Relaxed point defects in Li2ZnSi2Te2Se4 (Fdd2)

Each is one defect in a periodic cell, named by the atoms that it adds and removes. Nearby atoms may have rearranged, and its site needn't be the most stable one. Unless it was free, the lattice is the bulk crystal's, which may come from another functional.

Li in place of one Te atom (Li13Se24Si12Te11Zn6, charge +2, atomic moments summing to 0.5 μB), loosely relaxed in r2SCAN:
66
Lattice="0 0 -10.6245 0 12.6138 -5.3123 12.6602 0 -5.3123" pbc="T T T"
Li 10.811 10.644 -18.666
Se 10.755 8.402 -17.42
Se 6.439 12.468 -17.355
Si 12.582 8.395 -16.066
Zn 8.572 12.602 -16.053
Li 8.717 8.366 -15.893
Li 12.258 4.373 -15.759
Te 8.462 2.119 -14.891
Se 4.254 6.485 -14.767
Se 0.252 10.557 -14.817
Te 12.591 10.606 -14.798
Se 12.417 2.054 -14.732
Se 12.578 6.612 -14.683
Te 4.225 10.362 -14.668
Se 8.564 6.138 -14.635
Se 8.615 10.607 -14.636
Zn 6.4 6.439 -13.623
Li 6.135 2.012 -13.352
Si 10.549 2.03 -13.416
Si 2.018 10.51 -13.393
Si 10.508 10.584 -13.358
Li 6.716 10.762 -12.919
Te 2.02 4.252 -12.158
Se 10.598 0.224 -12.084
Te 10.564 4.24 -12.141
Se 6.092 4.288 -12.121
Te 2.045 8.3 -12.146
Te 10.488 8.375 -12.11
Se 6.515 8.337 -12.047
Se 2.009 12.248 -11.979
Se 10.579 12.416 -12.04
Si 4.186 4.754 -11.136
Si 8.37 8.374 -10.717
Li 4.378 0.182 -10.589
Li 8.127 4.404 -10.46
Li 4.463 8.41 -10.536
Te 8.336 10.669 -9.568
Se 8.31 2.068 -9.472
Se 4.234 6.032 -9.363
Se 4.408 10.703 -9.412
Se 8.438 6.618 -9.321
Zn 2.019 6.335 -8.225
Zn 10.593 6.357 -8.19
Si 6.26 10.641 -8.092
Li 10.386 2.04 -7.985
Li 2.324 10.659 -7.921
Se 5.518 0.455 -7.598
Li 1.324 1.87 -7.489
Si 7.222 1.908 -7.474
Te 6.451 4.267 -6.887
Te 6.299 8.395 -6.882
Se 1.886 4.278 -6.844
Se 10.361 4.331 -6.779
Se 2.329 8.34 -6.818
Zn 4.175 0.05 -5.587
Zn 12.658 0.026 -5.489
Si 0.058 4.294 -5.469
Si 4.168 8.281 -5.497
Li 3.996 4.316 -5.412
Si 8.521 4.4 -5.436
Li 0.274 8.265 -5.305
Te 0.111 2.027 -4.255
Se 4.072 2.083 -4.174
Se 0.063 6.051 -4.07
Si 2.235 2.046 -2.858
Se 2.195 0.334 -1.362

Li in place of one Te atom (Li13Se24Si12Te11Zn6, charge -2, atomic moments summing to 0.5 μB), relaxed in r2SCAN:
66
Lattice="0 0 -10.6245 0 12.6138 -5.3123 12.6602 0 -5.3123" pbc="T T T"
Li 10.88 10.622 -18.605
Se 10.799 8.367 -17.375
Se 6.373 12.416 -17.394
Li 12.46 4.383 -16.015
Li 8.705 8.286 -15.898
Te 8.473 2.043 -14.898
Se 4.214 6.496 -14.752
Te 4.218 10.496 -14.791
Se 8.731 10.607 -14.764
Se 0.292 10.695 -14.754
Se 12.455 2.145 -14.712
Se 8.391 6.032 -14.737
Se 12.555 6.531 -14.635
Si 10.549 2.116 -13.466
Zn 6.289 6.195 -13.459
Si 10.584 10.627 -13.436
Li 6.106 2.078 -13.273
Si 2.106 10.729 -13.281
Li 6.655 10.669 -13.195
Te 2.13 4.43 -12.336
Te 2.075 8.162 -12.178
Se 10.608 0.276 -12.149
Te 10.511 4.283 -12.117
Se 6.551 8.329 -12.105
Te 10.533 8.421 -12.149
Se 10.634 12.427 -12.079
Se 6.012 4.248 -12.012
Zn 8.515 0.055 -10.864
Si 0.029 8.264 -10.754
Si 8.385 8.346 -10.765
Si 12.655 4.347 -10.727
Si 4.091 3.958 -10.616
Li 8.037 4.236 -10.544
Li 4.454 8.195 -10.55
Li 3.861 1.457 -9.609
Te 0.06 10.553 -9.539
Se 4.407 10.633 -9.474
Te 8.406 10.553 -9.495
Se 8.258 1.983 -9.442
Se 4.154 5.957 -9.387
Se 12.603 6.159 -9.413
Se 8.426 6.537 -9.437
Si 6.183 1.804 -8.281
Zn 2.085 6.301 -8.244
Zn 10.508 6.349 -8.172
Si 6.254 10.609 -8.119
Li 10.248 2.02 -7.964
Li 2.437 10.708 -7.825
Se 2.762 0.338 -7.424
Li 0.886 1.858 -7.085
Te 6.354 4.166 -7.016
Te 6.284 8.366 -6.909
Se 1.809 4.287 -6.767
Se 10.311 4.305 -6.794
Se 2.345 8.348 -6.79
Se 6.623 0.235 -6.6
Zn 4.427 0.088 -5.614
Si 8.39 4.271 -5.533
Li 4.005 4.297 -5.402
Si 4.193 8.318 -5.443
Li 0.327 8.407 -5.243
Te 0.037 2.078 -4.208
Se 4.03 2.07 -4.128
Si 2.188 2.166 -2.781
Se 2.231 0.404 -1.317
Zn 0.064 0.096 -0.191

Li in place of one Si atom (Li13Se24Si11Te12Zn6, charge -3), relaxed in r2SCAN:
66
Lattice="0 0 -10.6245 0 12.6138 -5.3123 12.6602 0 -5.3123" pbc="T T T"
Li 10.837 10.568 -18.649
Se 10.766 8.33 -17.413
Se 6.388 12.365 -17.33
Si 12.612 8.339 -16.069
Li 12.42 4.334 -15.961
Li 8.692 8.27 -15.865
Te 8.476 2.081 -14.91
Se 12.477 2.056 -14.816
Se 0.257 10.587 -14.805
Te 4.209 10.58 -14.831
Se 8.689 10.604 -14.797
Te 12.615 10.552 -14.806
Se 12.651 6.552 -14.702
Se 8.519 6.093 -14.551
Se 4.178 6.578 -14.629
Si 10.597 2.029 -13.516
Zn 6.336 6.29 -13.487
Si 2.081 10.599 -13.427
Si 10.474 10.588 -13.41
Li 6.042 1.961 -13.268
Li 6.659 10.727 -13.164
Te 2.096 4.304 -12.288
Te 10.654 4.273 -12.295
Se 10.632 0.188 -12.234
Te 2.056 8.358 -12.189
Se 6.024 4.263 -12.114
Se 6.556 8.359 -12.094
Te 10.505 8.381 -12.131
Se 2.099 12.346 -12.034
Se 10.504 12.381 -12.05
Zn 8.58 0.162 -10.864
Zn 4.33 12.501 -10.911
Si 4.159 4.177 -10.75
Li 8.171 4.212 -10.708
Si 8.372 8.327 -10.727
Li 4.495 8.324 -10.601
Se 8.44 2.095 -9.581
Te 4.158 2.099 -9.498
Te 12.651 2.062 -9.526
Se 4.171 6.087 -9.498
Se 12.595 6.08 -9.45
Se 8.395 6.482 -9.449
Te 8.39 10.505 -9.439
Se 4.389 10.524 -9.33
Zn 2.139 6.262 -8.202
Zn 10.49 6.253 -8.2
Li 6.494 2.016 -8.111
Li 1.893 1.989 -8.004
Li 10.201 2.046 -7.957
Si 6.259 10.565 -8.031
Li 2.34 10.569 -7.899
Te 6.385 4.444 -6.84
Te 6.284 8.31 -6.848
Se 1.929 4.263 -6.741
Se 10.302 4.328 -6.709
Se 2.326 8.29 -6.747
Se 6.377 0.138 -6.603
Zn 12.643 0.038 -5.596
Si 0.03 4.264 -5.481
Si 8.365 4.392 -5.439
Si 4.182 8.33 -5.407
Li 4.105 4.313 -5.285
Li 0.264 8.3 -5.287
Se 3.969 1.976 -4.163
Si 2.137 2.049 -2.842
Se 2.057 0.218 -1.528

Li in place of one Si atom (Li13Se24Si11Te12Zn6, charge -2, atomic moments summing to 0.6 μB), relaxed in r2SCAN:
66
Lattice="0 0 -10.6245 0 12.6138 -5.3123 12.6602 0 -5.3123" pbc="T T T"
Li 10.799 10.566 -18.736
Se 10.772 8.348 -17.428
Se 6.406 12.381 -17.314
Si 12.61 8.353 -16.07
Li 12.387 4.345 -15.944
Li 8.704 8.293 -15.873
Te 8.444 2.104 -14.892
Se 12.465 2.045 -14.841
Se 0.271 10.552 -14.818
Te 4.2 10.559 -14.842
Se 8.689 10.616 -14.775
Te 12.622 10.562 -14.799
Se 12.631 6.559 -14.705
Se 8.503 6.118 -14.554
Se 4.162 6.56 -14.643
Si 10.599 2.004 -13.524
Zn 6.312 6.287 -13.496
Si 2.077 10.573 -13.422
Si 10.49 10.579 -13.406
Li 6.064 1.981 -13.214
Li 6.627 10.638 -13.22
Se 10.646 0.163 -12.256
Te 10.673 4.252 -12.305
Te 2.149 4.257 -12.198
Te 2.063 8.347 -12.171
Se 6.058 4.273 -12.073
Se 6.515 8.341 -12.086
Te 10.488 8.375 -12.126
Se 2.013 12.334 -12.035
Se 10.541 12.367 -12.038
Zn 8.61 0.149 -10.866
Zn 4.184 12.531 -10.853
Si 4.229 4.176 -10.687
Li 8.231 4.248 -10.703
Si 8.351 8.34 -10.744
Li 4.484 8.31 -10.545
Se 8.552 2.11 -9.609
Te 4.218 1.993 -9.499
Te 8.321 10.583 -9.541
Se 12.625 6.033 -9.425
Se 4.187 6.057 -9.418
Se 8.401 6.522 -9.427
Se 4.38 10.564 -9.335
Zn 2.103 6.253 -8.193
Zn 10.507 6.265 -8.199
Li 6.684 2.183 -8.125
Li 1.874 1.971 -8.008
Si 6.254 10.595 -8.032
Li 10.253 2.038 -7.918
Li 2.337 10.579 -7.872
Se 6.051 0.188 -6.927
Te 6.278 8.331 -6.868
Se 1.923 4.238 -6.753
Te 6.367 4.496 -6.823
Se 2.324 8.287 -6.764
Se 10.286 4.339 -6.707
Si 0.038 4.225 -5.471
Si 8.367 4.41 -5.427
Si 4.174 8.314 -5.421
Li 4.077 4.317 -5.3
Li 0.271 8.252 -5.285
Te 0.013 2.021 -4.194
Se 4.007 2.001 -4.142
Si 2.16 2.041 -2.826
Se 2.122 0.233 -1.477
Zn 0.023 0.004 -0.27

Zn in place of one Se atom (Li12Se23Si12Te12Zn7, charge +2), loosely relaxed in r2SCAN:
66
Lattice="0 0 -10.6245 0 12.6138 -5.3123 12.6602 0 -5.3123" pbc="T T T"
Li 10.677 10.557 -18.486
Se 6.257 12.485 -17.473
Se 10.74 8.273 -17.429
Si 12.581 8.314 -16.101
Li 12.408 4.302 -16.015
Li 8.69 8.226 -15.946
Te 3.986 10.72 -15.016
Te 8.532 2.031 -14.868
Te 12.51 10.577 -14.897
Se 12.42 1.998 -14.752
Se 8.586 10.539 -14.828
Se 8.483 6.017 -14.717
Se 12.619 6.517 -14.745
Se 4.198 6.699 -14.689
Se 0.091 10.471 -14.739
Zn 6.36 6.359 -13.552
Si 10.413 10.535 -13.453
Si 10.579 2.054 -13.364
Li 6.213 2.158 -13.409
Si 1.96 10.623 -13.416
Li 6.499 10.608 -13.388
Te 2.22 4.217 -12.23
Te 2.047 8.364 -12.223
Te 10.432 8.35 -12.182
Se 10.38 12.397 -12.161
Se 10.519 0.222 -12.054
Se 6.145 4.339 -12.098
Se 6.49 8.376 -12.112
Te 10.676 4.199 -12.024
Se 2.033 12.387 -12.036
Zn 3.825 0.463 -11.602
Zn 8.436 0.019 -10.796
Si 4.282 4.389 -10.806
Si 8.325 8.383 -10.759
Li 8.171 4.399 -10.578
Li 4.441 8.328 -10.607
Zn 12.014 12.477 -10.453
Se 8.197 2.063 -9.498
Te 4.192 2.176 -9.482
Te 8.315 10.632 -9.531
Se 4.321 10.674 -9.471
Se 4.229 6.102 -9.364
Se 8.391 6.61 -9.378
Zn 10.548 6.267 -8.251
Zn 2.061 6.222 -8.234
Li 2.216 10.274 -8.191
Si 6.175 10.603 -8.171
Si 6.405 2 -8.121
Li 10.377 2.022 -8.079
Li 1.753 1.973 -7.882
Te 6.373 4.25 -6.915
Te 6.224 8.421 -6.894
Se 6.347 0.188 -6.818
Se 1.936 4.221 -6.761
Se 10.328 4.247 -6.842
Se 2.213 8.256 -6.792
Zn 4.225 0.093 -5.623
Si 8.498 4.248 -5.493
Si 4.093 8.39 -5.536
Si 0.165 4.138 -5.326
Li 3.983 4.46 -5.298
Li 0.169 8.161 -5.293
Se 4.181 2.131 -4.25
Te 0.324 1.907 -4.014
Se 0.057 5.973 -4.024
Si 2.568 1.899 -2.639

Zn in place of one Se atom (Li12Se23Si12Te12Zn7, charge +4), loosely relaxed in r2SCAN:
66
Lattice="0 0 -10.6245 0 12.6138 -5.3123 12.6602 0 -5.3123" pbc="T T T"
Li 10.94 10.664 -18.715
Se 6.563 12.431 -17.573
Se 10.803 8.465 -17.424
Zn 8.733 12.208 -16.469
Li 12.393 4.429 -16.013
Li 8.894 8.362 -15.792
Te 8.598 2.003 -14.958
Se 0.37 10.619 -14.822
Te 4.307 10.589 -14.822
Se 12.54 2.182 -14.724
Se 8.654 5.997 -14.719
Se 4.315 6.609 -14.728
Se 8.694 10.706 -14.628
Zn 6.548 6.717 -13.933
Li 6.21 2.079 -13.639
Si 10.642 2.14 -13.461
Si 2.158 10.542 -13.424
Si 10.653 10.616 -13.397
Li 6.599 10.619 -13.171
Te 2.216 4.364 -12.211
Te 2.12 8.311 -12.235
Te 10.558 8.352 -12.245
Se 10.756 0.3 -12.121
Te 10.538 4.275 -12.072
Se 6.572 8.3 -12.112
Se 2.155 12.243 -11.956
Se 10.711 12.397 -12.007
Se 5.979 3.23 -11.459
Zn 4.616 0.822 -11.123
Si 0.017 8.415 -10.808
Si 8.462 8.376 -10.819
Zn 4.231 12.507 -10.768
Li 8.068 4.505 -10.695
Li 4.48 8.174 -10.648
Si 4.094 4.092 -10.55
Te 8.435 10.636 -9.612
Te 0.034 10.653 -9.565
Se 0.01 6.619 -9.455
Se 8.475 6.624 -9.418
Se 4.457 10.495 -9.434
Se 4.282 5.961 -9.347
Te 3.62 2.063 -8.931
Zn 2.102 6.373 -8.251
Zn 10.594 6.46 -8.215
Si 6.341 10.465 -8.192
Li 2.378 10.628 -7.949
Li 10.647 1.992 -7.83
Si 5.694 2.174 -7.538
Li 1.2 1.892 -7.222
Te 6.452 4.43 -7.019
Se 10.339 4.313 -6.939
Se 1.823 4.379 -6.789
Te 6.406 8.349 -6.826
Se 2.392 8.372 -6.811
Se 6.446 0.353 -6.634
Si 8.584 4.241 -5.522
Si 4.239 8.382 -5.513
Si 0.04 4.378 -5.4
Li 3.895 4.458 -5.358
Li 0.322 8.293 -5.313
Te 0.151 2.063 -4.273
Se 4.076 2.099 -4.287
Se 0.071 6.116 -3.996
Si 2.283 2.196 -2.899
Se 2.338 0.384 -1.489
Zn 0.122 0.098 -0.094

Zn in place of one Se atom (Li12Se23Si12Te12Zn7, charge -2), loosely relaxed in r2SCAN:
66
Lattice="0 0 -10.6245 0 12.6138 -5.3123 12.6602 0 -5.3123" pbc="T T T"
Li 10.757 10.657 -18.596
Se 10.74 8.355 -17.402
Se 6.352 12.317 -17.434
Li 12.352 4.28 -16.103
Si 12.599 8.335 -16.077
Li 8.683 8.34 -15.859
Se 8.699 10.711 -14.851
Se 12.469 2.13 -14.754
Te 12.64 10.527 -14.79
Se 0.167 10.618 -14.827
Te 4.144 10.553 -14.849
Se 4.226 6.552 -14.674
Se 8.595 6.07 -14.637
Zn 6.408 6.287 -13.583
Si 10.505 2.133 -13.464
Si 1.988 10.619 -13.452
Si 10.469 10.599 -13.462
Li 6.137 1.927 -13.355
Li 6.687 10.57 -13.327
Te 2.203 4.288 -12.255
Se 6.169 4.261 -12.183
Se 6.56 8.321 -12.157
Te 2.031 8.394 -12.212
Te 10.505 8.376 -12.204
Se 10.627 0.27 -12.132
Te 10.723 4.305 -12.066
Se 1.943 12.393 -12.081
Se 10.528 12.414 -12.134
Zn 8.519 0.442 -10.983
Si 4.305 4.218 -10.815
Li 8.272 4.462 -10.79
Si 8.387 8.35 -10.798
Zn 4.023 12.502 -10.751
Li 4.457 8.289 -10.727
Te 8.335 10.56 -9.567
Te 4.48 2.129 -9.547
Se 4.227 6.1 -9.535
Se 0.007 6.495 -9.47
Zn 7.23 1.705 -9.421
Se 8.45 6.571 -9.423
Se 4.311 10.446 -9.408
Zn 2.153 6.248 -8.258
Zn 10.594 6.32 -8.225
Li 9.831 1.92 -8.142
Li 1.963 2.02 -8.066
Si 6.214 10.534 -8.14
Li 2.329 10.58 -7.84
Se 5.839 0.04 -6.982
Si 7.214 1.846 -7.004
Se 10.219 4.252 -6.933
Te 6.265 8.313 -6.863
Te 6.299 4.278 -6.843
Se 2.302 8.264 -6.783
Se 1.972 4.288 -6.742
Zn 12.605 0.139 -5.535
Si 8.408 4.353 -5.477
Si 0.137 4.363 -5.364
Si 4.146 8.319 -5.444
Li 0.236 8.321 -5.306
Li 4.011 4.289 -5.221
Te 8.415 1.921 -4.608
Te 0.033 2.12 -4.159
Se 3.982 1.954 -4.111
Se 0.121 6.166 -3.986
Si 2.145 2.022 -2.762
Se 2.08 0.227 -1.415

Zn in place of one Se atom (Li12Se23Si12Te12Zn7, charge +1, atomic moments summing to 0.5 μB), relaxed in r2SCAN:
66
Lattice="0 0 -10.6245 0 12.6138 -5.3123 12.6602 0 -5.3123" pbc="T T T"
Li 10.737 10.603 -18.545
Se 6.359 12.437 -17.456
Se 10.749 8.35 -17.42
Si 12.601 8.364 -16.097
Li 12.416 4.325 -16.037
Li 8.706 8.273 -15.929
Te 8.516 2.053 -14.888
Te 4.078 10.639 -14.946
Se 12.616 6.552 -14.769
Se 0.17 10.507 -14.789
Se 8.641 10.58 -14.807
Te 12.574 10.608 -14.846
Se 12.431 2.048 -14.731
Se 8.426 6.06 -14.728
Se 4.163 6.641 -14.717
Zn 6.305 6.313 -13.549
Li 6.15 2.086 -13.421
Si 10.559 2.103 -13.385
Si 2.007 10.608 -13.41
Li 6.572 10.6 -13.354
Si 10.462 10.572 -13.431
Te 2.166 3.951 -12.247
Te 10.577 4.328 -12.193
Te 2.054 8.349 -12.228
Te 10.455 8.368 -12.183
Se 10.542 0.258 -12.09
Se 6.097 4.28 -12.124
Se 6.492 8.352 -12.123
Se 10.425 12.437 -12.143
Se 2.08 12.364 -12.033
Zn 3.895 0.343 -11.527
Zn 8.49 0.048 -10.799
Si 4.217 4.29 -10.838
Si 8.33 8.361 -10.775
Li 8.16 4.378 -10.642
Li 4.437 8.298 -10.6
Zn 12.087 12.54 -10.461
Se 8.2 2.082 -9.474
Te 8.339 10.6 -9.54
Te 4.216 2.12 -9.436
Se 4.194 6.046 -9.435
Se 8.391 6.588 -9.4
Se 4.351 10.618 -9.431
Zn 2.061 6.263 -8.261
Zn 10.549 6.327 -8.246
Si 6.408 2.01 -8.082
Li 10.389 2.076 -8.096
Si 6.222 10.566 -8.15
Li 2.279 10.632 -7.944
Li 1.744 2.007 -7.801
Te 6.319 4.242 -6.851
Se 2.274 8.34 -6.86
Te 6.266 8.368 -6.886
Se 6.384 0.17 -6.804
Se 1.86 4.307 -6.779
Se 10.304 4.301 -6.832
Zn 4.272 0.029 -5.592
Si 8.471 4.283 -5.49
Si 4.117 8.355 -5.542
Si 0.021 4.218 -5.405
Li 0.226 8.204 -5.354
Li 3.833 4.325 -5.193
Te 0.147 2.034 -4.181
Se 4.08 1.99 -4.181
Se 0.006 6.058 -4.083
Si 2.434 1.544 -2.59

Zn in place of one Se atom (Li12Se23Si12Te12Zn7, charge -1, atomic moments summing to 0.5 μB), loosely relaxed in r2SCAN:
66
Lattice="0 0 -10.6245 0 12.6138 -5.3123 12.6602 0 -5.3123" pbc="T T T"
Li 10.759 10.609 -18.632
Se 10.747 8.343 -17.418
Se 6.349 12.305 -17.424
Li 12.363 4.325 -16.087
Si 12.599 8.335 -16.084
Li 8.661 8.384 -15.928
Te 8.493 2.062 -14.9
Te 4.146 10.567 -14.872
Se 8.694 10.716 -14.854
Se 12.478 2.099 -14.801
Se 12.651 6.513 -14.763
Te 12.63 10.546 -14.815
Se 0.173 10.597 -14.822
Se 8.57 6.163 -14.657
Se 4.23 6.552 -14.697
Zn 6.391 6.314 -13.568
Si 10.636 2.06 -13.453
Si 2.008 10.607 -13.461
Si 10.477 10.618 -13.463
Li 6.037 1.938 -13.257
Li 6.672 10.571 -13.338
Te 2.181 4.288 -12.236
Se 6.133 4.274 -12.169
Te 2.018 8.369 -12.241
Te 10.494 8.403 -12.199
Se 10.618 0.239 -12.137
Te 10.649 4.254 -12.144
Se 6.548 8.343 -12.138
Se 1.972 12.388 -12.094
Se 10.538 12.437 -12.136
Zn 8.5 0.324 -10.96
Si 4.286 4.252 -10.785
Li 8.213 4.467 -10.778
Si 8.38 8.366 -10.79
Zn 4.055 12.527 -10.784
Li 4.434 8.302 -10.722
Te 8.334 10.583 -9.565
Zn 7.175 1.693 -9.492
Te 4.491 2.176 -9.471
Se 4.232 6.124 -9.501
Se 8.43 6.568 -9.429
Se 4.317 10.482 -9.424
Zn 2.14 6.266 -8.264
Li 9.887 1.943 -8.165
Zn 10.561 6.314 -8.227
Si 6.213 10.521 -8.15
Li 1.976 1.988 -8.075
Li 2.329 10.588 -7.857
Si 7.416 1.819 -7.01
Se 5.968 0.067 -6.939
Se 10.224 4.262 -6.891
Te 6.248 8.296 -6.89
Te 6.34 4.184 -6.758
Se 1.924 4.26 -6.793
Se 2.297 8.274 -6.79
Zn 12.637 0.059 -5.575
Si 4.146 8.325 -5.458
Si 0.095 4.292 -5.427
Si 8.447 4.396 -5.416
Li 0.24 8.304 -5.313
Li 3.951 4.298 -5.235
Te 0.013 2.08 -4.176
Se 3.966 1.973 -4.135
Se 0.045 6.101 -4.075
Si 2.139 2.032 -2.773
Se 2.116 0.244 -1.414

Zn in place of one Te atom (Li12Se24Si12Te11Zn7, charge +2), relaxed in r2SCAN:
66
Lattice="0 0 -10.6245 0 12.6138 -5.3123 12.6602 0 -5.3123" pbc="T T T"
Li 10.807 10.644 -18.635
Se 10.811 8.383 -17.394
Se 6.357 12.499 -17.321
Zn 8.525 12.597 -16.159
Si 12.647 8.384 -16.038
Li 12.232 4.385 -15.933
Li 8.773 8.303 -15.85
Te 8.466 1.969 -14.923
Se 8.384 5.956 -14.813
Se 0.285 10.569 -14.764
Te 4.199 10.613 -14.815
Se 12.412 2.121 -14.742
Se 4.184 6.622 -14.695
Se 12.603 6.57 -14.701
Se 8.723 10.613 -14.695
Zn 6.326 6.349 -13.585
Li 6.161 2.017 -13.388
Si 10.54 2.069 -13.428
Si 2.099 10.551 -13.389
Si 10.575 10.586 -13.355
Li 6.637 10.549 -13.244
Te 2.088 4.378 -12.251
Se 10.608 0.265 -12.08
Se 6.096 4.251 -12.128
Te 10.556 4.263 -12.113
Te 2.11 8.338 -12.123
Te 10.498 8.359 -12.118
Se 6.516 8.287 -12.049
Se 2.085 12.34 -12.034
Se 10.693 12.403 -12.02
Se 2.419 0.545 -11.771
Si 4.205 4.317 -10.923
Si 8.374 8.387 -10.72
Li 8.118 4.399 -10.526
Li 4.513 8.317 -10.451
Zn 4.407 1.63 -10.277
Te 8.323 10.674 -9.554
Se 8.123 2.04 -9.539
Te 0.018 10.599 -9.451
Se 4.207 5.89 -9.352
Se 4.377 10.668 -9.361
Se 8.432 6.614 -9.34
Si 6.206 1.954 -8.328
Zn 2.04 6.284 -8.21
Zn 10.553 6.349 -8.162
Si 6.24 10.665 -8.063
Li 10.21 1.928 -7.984
Li 2.411 10.733 -7.735
Li 1.368 1.936 -7.554
Te 6.238 4.196 -7.028
Se 6.203 0.217 -6.897
Se 10.244 4.239 -6.883
Se 1.869 4.277 -6.762
Se 2.349 8.342 -6.819
Te 6.311 8.433 -6.844
Si 8.384 4.169 -5.575
Zn 4.182 0.028 -5.535
Si 4.184 8.387 -5.475
Si 0.035 4.217 -5.406
Li 3.961 4.401 -5.32
Li 0.329 8.231 -5.246
Te 0.096 1.945 -4.209
Se 4.044 2.103 -4.17
Se 0.063 5.968 -3.971
Si 2.225 2.133 -2.822
Zn 0.091 0.047 -0.092

Zn in place of one Te atom (Li12Se24Si12Te11Zn7, charge +4), loosely relaxed in r2SCAN:
66
Lattice="0 0 -10.6245 0 12.6138 -5.3123 12.6602 0 -5.3123" pbc="T T T"
Li 10.829 10.607 -18.711
Se 6.462 12.438 -17.454
Se 10.778 8.393 -17.384
Zn 8.653 12.526 -16.19
Si 12.634 8.442 -16.063
Li 12.047 4.47 -15.789
Li 8.769 8.356 -15.839
Se 8.324 5.945 -14.946
Te 8.459 1.981 -14.824
Se 12.415 2.163 -14.756
Se 0.344 10.608 -14.768
Te 12.627 10.657 -14.819
Se 4.204 6.673 -14.727
Te 4.353 10.55 -14.56
Se 8.657 10.64 -14.621
Zn 6.334 6.333 -13.624
Si 10.588 2.071 -13.405
Si 10.571 10.577 -13.35
Li 6.15 2.09 -13.27
Si 2.087 10.617 -13.335
Li 6.959 10.581 -12.753
Te 10.512 8.314 -12.167
Te 2.101 8.376 -12.151
Se 10.692 0.217 -12.13
Se 6.052 4.319 -12.052
Te 10.556 4.263 -12.102
Te 2.004 4.372 -12.062
Se 6.538 8.22 -12.064
Se 2.118 12.434 -12.028
Se 10.67 12.383 -11.994
Si 4.169 4.774 -11.004
Si 8.398 8.303 -10.747
Zn 4.54 0.279 -10.569
Li 8.168 4.424 -10.536
Li 4.488 8.337 -10.528
Se 8.162 1.987 -9.679
Te 8.316 10.652 -9.685
Se 4.383 10.682 -9.477
Se 0.013 6.654 -9.383
Se 8.426 6.604 -9.276
Se 4.315 6.021 -9.205
Si 6.039 1.653 -8.986
Zn 10.577 6.372 -8.166
Si 6.242 10.585 -8.188
Zn 2.074 6.423 -8.145
Li 10.197 1.855 -8.031
Li 2.335 10.76 -7.917
Li 1.147 1.972 -7.386
Se 10.23 4.183 -6.954
Te 6.06 3.493 -6.95
Te 6.35 8.404 -6.887
Se 1.842 4.344 -6.797
Se 2.369 8.483 -6.77
Se 6.216 0.892 -6.721
Si 8.462 4.111 -5.579
Si 4.239 8.434 -5.501
Zn 4.113 0.145 -5.434
Si 0.045 4.325 -5.394
Li 0.297 8.286 -5.269
Li 3.738 4.453 -5.205
Te 0.131 2.052 -4.152
Se 4.071 2.186 -4.059
Se 0.051 6.078 -3.995
Si 2.253 2.17 -2.728
Se 2.348 0.426 -1.215
Zn 0.056 0.075 -0.066

Zn in place of one Te atom (Li12Se24Si12Te11Zn7, charge -2), relaxed in r2SCAN:
66
Lattice="0 0 -10.6245 0 12.6138 -5.3123 12.6602 0 -5.3123" pbc="T T T"
Li 10.835 10.618 -18.61
Se 10.778 8.369 -17.398
Se 6.347 12.411 -17.356
Si 12.627 8.333 -16.056
Li 12.496 4.325 -15.999
Li 8.71 8.327 -15.912
Te 8.459 2.066 -14.88
Se 8.464 6.082 -14.772
Se 0.259 10.598 -14.758
Te 4.186 10.602 -14.814
Te 12.625 10.559 -14.796
Se 12.464 2.073 -14.734
Se 12.635 6.547 -14.697
Se 4.206 6.58 -14.722
Se 8.686 10.612 -14.75
Si 10.571 2.048 -13.464
Zn 6.354 6.266 -13.545
Si 2.079 10.552 -13.381
Si 10.51 10.585 -13.388
Li 6.057 2.051 -13.294
Li 6.625 10.665 -13.217
Te 2.145 4.357 -12.346
Se 6.091 4.302 -12.155
Te 10.561 4.258 -12.193
Te 2.078 8.309 -12.173
Se 10.569 0.225 -12.134
Se 6.557 8.346 -12.121
Te 10.499 8.361 -12.147
Se 10.603 12.378 -12.025
Se 2.086 12.273 -11.949
Zn 8.49 0.079 -10.848
Si 4.196 4.055 -10.747
Si 8.367 8.331 -10.746
Li 8.097 4.236 -10.628
Li 4.509 8.277 -10.57
Se 4.183 6.036 -9.501
Te 8.401 10.554 -9.499
Se 8.278 2.008 -9.414
Se 12.574 6.143 -9.414
Se 8.375 6.523 -9.41
Se 4.452 10.6 -9.419
Zn 3.858 2.363 -9.043
Si 6.163 1.919 -8.286
Zn 2.155 6.255 -8.25
Zn 10.484 6.309 -8.183
Si 6.283 10.604 -8.075
Li 10.289 1.991 -7.951
Li 2.404 10.693 -7.89
Li 1.696 1.914 -7.762
Te 6.359 4.214 -6.944
Se 1.853 4.255 -6.79
Se 10.338 4.284 -6.785
Se 2.345 8.343 -6.811
Te 6.29 8.379 -6.847
Se 6.439 0.232 -6.702
Zn 4.304 0.008 -5.623
Si 8.426 4.284 -5.517
Si 0.012 4.322 -5.437
Li 3.989 4.313 -5.354
Si 4.17 8.369 -5.446
Li 0.288 8.325 -5.315
Se 3.991 2.022 -4.174
Te 0.011 2.054 -4.24
Si 2.146 2.101 -2.825
Se 2.208 0.347 -1.383
Zn 0.082 0.06 -0.216
